Relaxed crystal structures

Al2SeO6 (P42/mnm), relaxed in HSEsol:
{"group": "P4_2/mnm", "cell": {"a": 4.312, "c": 8.368}, "sites": [["Se", "2a", 0, 0, 0], ["Al", "4e", 0, 0, 0.3351], ["O", "4f", 0.294, 0.294, 0], ["O", "8j", 0.3099, 0.3099, 0.3407]]}

Mg(NO3)2 (Pa-3), relaxed in r2SCAN:
{"group": "Pa-3", "cell": {"a": 7.552}, "sites": [["Mg", "4a", 0, 0, 0], ["N", "8c", 0.3227, 0.3227, 0.3227], ["O", "24d", 0.0617, 0.705, 0.3243]]}

PbGe2O6 (P42/mnm), relaxed in r2SCAN:
{"group": "P4_2/mnm", "cell": {"a": 4.615, "c": 9.089}, "sites": [["Pb", "2a", 0, 0, 0], ["Ge", "4e", 0, 0, 0.3327], ["O", "4f", 0.3256, 0.3256, 0], ["O", "8j", 0.2952, 0.2952, 0.3166]]}
